Relaxed structures from a DFT study of CH3CH2CHC adsorbed on Al/Ni-terminated NiAl(110)

They can include metastable forms and reference structures, such as a clean host or a free molecule. Learned potentials proposed many of the starting structures, and made any amorphous part.

A slab (Al32C4H6Ni32), relaxed in rev-vdW-DF2 with the first 32 atoms held:
74
Lattice="9.9787 0 0 -3.3262 9.408 0 0 0 25" pbc="T T F"
Ni 0 0 6
Al 2.495 0 6
Ni 4.989 0 6
Al 7.484 0 6
Al -0.832 2.352 6
Ni 1.663 2.352 6
Al 4.158 2.352 6
Ni 6.652 2.352 6
Ni -1.663 4.704 6
Al 0.832 4.704 6
Ni 3.326 4.704 6
Al 5.821 4.704 6
Al -2.495 7.056 6
Ni 0 7.056 6
Al 2.495 7.056 6
Ni 4.989 7.056 6
Al 0.832 1.176 8.037
Ni 3.326 1.176 8.037
Al 5.821 1.176 8.037
Ni 8.316 1.176 8.037
Ni 0 3.528 8.037
Al 2.495 3.528 8.037
Ni 4.989 3.528 8.037
Al 7.484 3.528 8.037
Al -0.832 5.88 8.037
Ni 1.663 5.88 8.037
Al 4.158 5.88 8.037
Ni 6.653 5.88 8.037
Ni -1.663 8.232 8.037
Al 0.832 8.232 8.037
Ni 3.326 8.232 8.037
Al 5.821 8.232 8.037
Al -0.817 2.342 10.037
Ni 6.674 2.34 10.02
Ni 1.669 2.352 10.023
Ni 3.315 4.711 10.019
Al 5.816 4.695 10.045
Ni 8.319 4.678 10.012
Al 2.484 7.061 10.041
Ni 4.967 7.052 10.017
Ni 1.655 9.404 10.048
Ni 0.04 -0.001 10.066
Al 2.502 0.004 10.109
Al 4.16 2.349 10.078
Al 0.829 4.712 10.054
Al 7.472 7.039 10.064
Ni -0.012 7.097 10.082
Al 4.169 9.407 10.056
Ni 8.383 1.173 11.978
Ni 0.013 3.494 11.968
Ni 5.012 3.557 11.99
Ni 6.61 5.815 11.986
Ni 1.644 5.928 11.977
Ni 3.297 8.232 11.967
Al 0.913 1.188 12.119
Al -0.84 5.798 12.118
Al 5.756 8.199 12.147
Al 5.899 1.202 12.155
Ni 3.45 1.404 12.211
Al 7.498 3.508 12.172
Al 2.491 3.612 12.17
Al 4.139 5.886 12.172
Ni -1.826 8.013 12.156
Al 0.829 8.286 12.176
C -0.758 9.365 13.084
C -1.443 8.775 14.162
H -2.337 9.281 14.568
H 0.004 7.272 14.702
H 7.709 6.157 14.916
C -0.856 7.8 15.154
C -1.87 6.802 15.715
H -0.442 8.4 15.989
H 7.256 7.325 16.174
H -1.41 6.163 16.481

A slab (Al32C4H6Ni32), relaxed in rev-vdW-DF2 with the first 32 atoms held:
74
Lattice="9.9787 0 0 -3.3262 9.408 0 0 0 25" pbc="T T F"
Ni 0 0 6
Al 2.495 0 6
Ni 4.989 0 6
Al 7.484 0 6
Al -0.832 2.352 6
Ni 1.663 2.352 6
Al 4.158 2.352 6
Ni 6.652 2.352 6
Ni -1.663 4.704 6
Al 0.832 4.704 6
Ni 3.326 4.704 6
Al 5.821 4.704 6
Al -2.495 7.056 6
Ni 0 7.056 6
Al 2.495 7.056 6
Ni 4.989 7.056 6
Al 0.832 1.176 8.037
Ni 3.326 1.176 8.037
Al 5.821 1.176 8.037
Ni 8.316 1.176 8.037
Ni 0 3.528 8.037
Al 2.495 3.528 8.037
Ni 4.989 3.528 8.037
Al 7.484 3.528 8.037
Al -0.832 5.88 8.037
Ni 1.663 5.88 8.037
Al 4.158 5.88 8.037
Ni 6.653 5.88 8.037
Ni -1.663 8.232 8.037
Al 0.832 8.232 8.037
Ni 3.326 8.232 8.037
Al 5.821 8.232 8.037
Ni 4.989 0.007 10.044
Al 7.475 0.008 10.04
Ni 9.967 0.008 10.018
Ni 1.668 2.348 10.026
Ni -1.637 4.709 10.012
Al 0.847 4.694 10.038
Ni 0.019 7.04 10.021
Al -2.487 7.063 10.045
Ni 4.986 7.077 10.017
Al 4.156 2.344 10.107
Ni 6.609 2.349 10.082
Al 9.139 2.351 10.054
Ni 3.341 4.666 10.067
Al 5.834 4.72 10.065
Al 2.5 7.045 10.056
Al -0.828 9.407 10.079
Ni 8.261 1.176 11.977
Ni 0.038 3.526 11.967
Ni 1.69 5.818 11.978
Ni 6.701 5.941 11.986
Ni -1.683 8.199 11.99
Ni 3.317 8.26 11.967
Al 2.513 3.448 12.126
Al 7.562 3.563 12.12
Al 4.169 5.952 12.147
Ni 3.16 0.97 12.214
Al 0.752 1.149 12.167
Al 5.759 1.161 12.168
Ni 5.151 3.752 12.162
Al -0.807 5.872 12.171
Al 0.835 8.147 12.157
Al 5.81 8.247 12.172
C 4.196 2.317 13.079
C 4.576 3.123 14.169
H 3.843 3.833 14.588
H 6.427 2.143 14.682
H 6.869 4.633 14.93
C 5.683 2.816 15.148
C 6.366 4.057 15.723
H 5.228 2.238 15.977
H 5.631 4.725 16.197
H 7.114 3.78 16.479

A slab (Al32C4H6Ni32), relaxed in rev-vdW-DF2 with the first 32 atoms held:
74
Lattice="9.9787 0 0 -3.3262 9.408 0 0 0 25" pbc="T T F"
Ni 0 0 6
Al 2.495 0 6
Ni 4.989 0 6
Al 7.484 0 6
Al -0.832 2.352 6
Ni 1.663 2.352 6
Al 4.158 2.352 6
Ni 6.652 2.352 6
Ni -1.663 4.704 6
Al 0.832 4.704 6
Ni 3.326 4.704 6
Al 5.821 4.704 6
Al -2.495 7.056 6
Ni 0 7.056 6
Al 2.495 7.056 6
Ni 4.989 7.056 6
Al 0.832 1.176 8.037
Ni 3.326 1.176 8.037
Al 5.821 1.176 8.037
Ni 8.316 1.176 8.037
Ni 0 3.528 8.037
Al 2.495 3.528 8.037
Ni 4.989 3.528 8.037
Al 7.484 3.528 8.037
Al -0.832 5.88 8.037
Ni 1.663 5.88 8.037
Al 4.158 5.88 8.037
Ni 6.653 5.88 8.037
Ni -1.663 8.232 8.037
Al 0.832 8.232 8.037
Ni 3.326 8.232 8.037
Al 5.821 8.232 8.037
Al 2.483 0.008 10.039
Ni 1.659 2.354 10.035
Ni -1.661 4.699 10.032
Ni 3.344 4.691 10.022
Al 5.834 4.693 10.038
Al 2.491 7.047 10.045
Ni 4.994 7.029 10.012
Ni -0.012 7.066 10.016
Ni 1.643 9.404 10.017
Ni -0.014 0.042 10.084
Al 4.169 2.35 10.056
Al -0.827 2.359 10.106
Ni 6.692 2.351 10.068
Al 0.831 4.702 10.08
Al -2.497 7.066 10.054
Al 4.147 9.391 10.066
Ni 3.294 1.174 11.968
Ni 5.053 3.522 11.978
Ni 6.669 5.848 11.965
Ni 1.688 5.91 11.991
Ni 3.282 8.167 11.986
Ni -1.683 8.29 11.976
Al 5.758 1.14 12.143
Al 0.817 1.256 12.149
Al 7.553 3.541 12.138
Al 5.811 8.145 12.131
Ni 8.17 0.94 12.164
Al 2.581 3.552 12.164
Ni 0.165 3.742 12.222
Al 4.174 5.861 12.172
Al -0.831 5.963 12.16
Al 0.812 8.237 12.171
C 9.128 2.378 13.075
C 8.606 1.659 14.166
H 0.315 0.378 14.589
H 7.66 1.996 14.619
C 9.422 0.813 15.114
H 5.49 9.371 15.473
H 0.573 2.474 15.958
C -0.069 1.651 16.304
H 9.063 2.091 16.851
H 0.506 1.032 17.007

A slab (Al32C4H6Ni32), relaxed in rev-vdW-DF2 with the first 32 atoms held:
74
Lattice="9.9787 0 0 -3.3262 9.408 0 0 0 25" pbc="T T F"
Ni 0 0 6
Al 2.495 0 6
Ni 4.989 0 6
Al 7.484 0 6
Al -0.832 2.352 6
Ni 1.663 2.352 6
Al 4.158 2.352 6
Ni 6.652 2.352 6
Ni -1.663 4.704 6
Al 0.832 4.704 6
Ni 3.326 4.704 6
Al 5.821 4.704 6
Al -2.495 7.056 6
Ni 0 7.056 6
Al 2.495 7.056 6
Ni 4.989 7.056 6
Al 0.832 1.176 8.037
Ni 3.326 1.176 8.037
Al 5.821 1.176 8.037
Ni 8.316 1.176 8.037
Ni 0 3.528 8.037
Al 2.495 3.528 8.037
Ni 4.989 3.528 8.037
Al 7.484 3.528 8.037
Al -0.832 5.88 8.037
Ni 1.663 5.88 8.037
Al 4.158 5.88 8.037
Ni 6.653 5.88 8.037
Ni -1.663 8.232 8.037
Al 0.832 8.232 8.037
Ni 3.326 8.232 8.037
Al 5.821 8.232 8.037
Ni 0.007 0 10.033
Al -0.817 2.344 10.039
Ni 6.68 2.356 10.013
Ni -1.645 4.691 10.022
Ni 3.324 4.723 10.017
Al 5.829 4.711 10.045
Ni -0.003 7.059 10.034
Al 2.484 7.064 10.039
Ni 4.976 7.064 10.016
Ni 1.678 2.315 10.068
Al 4.171 2.367 10.067
Al 0.838 4.694 10.056
Al -2.493 7.057 10.08
Al -0.836 9.402 10.106
Ni 1.619 9.407 10.084
Al 4.149 9.406 10.054
Ni 8.352 1.171 11.965
Ni 0.028 3.47 11.978
Ni 5.037 3.591 11.987
Ni 6.633 5.846 11.991
Ni 1.655 5.911 11.968
Ni 3.266 8.231 11.976
Al 0.843 1.108 12.14
Al 5.901 1.214 12.132
Al 2.508 3.599 12.143
Al 0.751 8.218 12.147
Ni 3.502 1.39 12.165
Al 7.508 3.518 12.172
Al -0.824 5.79 12.165
Al 4.147 5.896 12.171
Ni -1.805 8.003 12.222
Al 5.744 8.203 12.159
C 2.457 0.014 13.076
C 2.975 0.733 14.17
H 2.355 1.521 14.627
H 1.409 8.956 14.581
C 4.039 0.226 15.112
H 4.647 1.07 15.48
H -0.492 8.017 15.936
C 0.078 8.887 16.293
H 2.714 0.131 16.848
H 0.851 8.535 16.992

A slab (Al32C4H6Ni32), relaxed in rev-vdW-DF2 with the first 32 atoms held:
74
Lattice="9.9787 0 0 -3.3262 9.408 0 0 0 25" pbc="T T F"
Ni 0 0 6
Al 2.495 0 6
Ni 4.989 0 6
Al 7.484 0 6
Al -0.832 2.352 6
Ni 1.663 2.352 6
Al 4.158 2.352 6
Ni 6.652 2.352 6
Ni -1.663 4.704 6
Al 0.832 4.704 6
Ni 3.326 4.704 6
Al 5.821 4.704 6
Al -2.495 7.056 6
Ni 0 7.056 6
Al 2.495 7.056 6
Ni 4.989 7.056 6
Al 0.832 1.176 8.037
Ni 3.326 1.176 8.037
Al 5.821 1.176 8.037
Ni 8.316 1.176 8.037
Ni 0 3.528 8.037
Al 2.495 3.528 8.037
Ni 4.989 3.528 8.037
Al 7.484 3.528 8.037
Al -0.832 5.88 8.037
Ni 1.663 5.88 8.037
Al 4.158 5.88 8.037
Ni 6.653 5.88 8.037
Ni -1.663 8.232 8.037
Al 0.832 8.232 8.037
Ni 3.326 8.232 8.037
Al 5.821 8.232 8.037
Ni 9.972 0.006 10.037
Ni 6.653 2.361 10.04
Al 0.835 4.701 10.018
Al 5.825 4.712 10.045
Ni 4.982 7.062 10.034
Al -0.838 9.401 10.044
Ni 1.656 9.405 10.041
Al 7.478 0.006 10.054
Al 4.17 2.343 10.056
Al -0.828 2.359 10.071
Ni 1.676 2.367 10.051
Ni -1.642 4.704 10.058
Ni 3.312 4.686 10.054
Ni 0.006 7.037 10.056
Al 2.49 7.051 10.069
Al 7.473 7.064 10.056
Ni 3.317 1.14 11.968
Ni 8.299 1.172 11.98
Ni 5.017 3.549 11.969
Ni 0.011 3.642 12.036
Ni 1.553 5.84 12.033
Ni 6.614 5.893 11.988
Ni -1.69 8.264 11.988
Ni 3.326 8.252 11.978
Al 0.811 1.202 12.136
Al 4.126 5.892 12.125
Al 5.814 1.182 12.167
Al 2.591 3.453 12.202
Al 7.488 3.538 12.165
Al -0.928 5.949 12.173
Al 0.823 8.225 12.163
Al 5.802 8.245 12.172
C 1.167 4.477 13.333
C 1.6 4.177 14.588
H 2.82 5.906 14.873
H 1.232 3.257 15.071
H 4.349 3.9 15.145
C 2.502 5.019 15.445
C 3.71 4.238 15.975
H 1.905 5.393 16.299
H 3.393 3.348 16.539
H 4.318 4.866 16.641
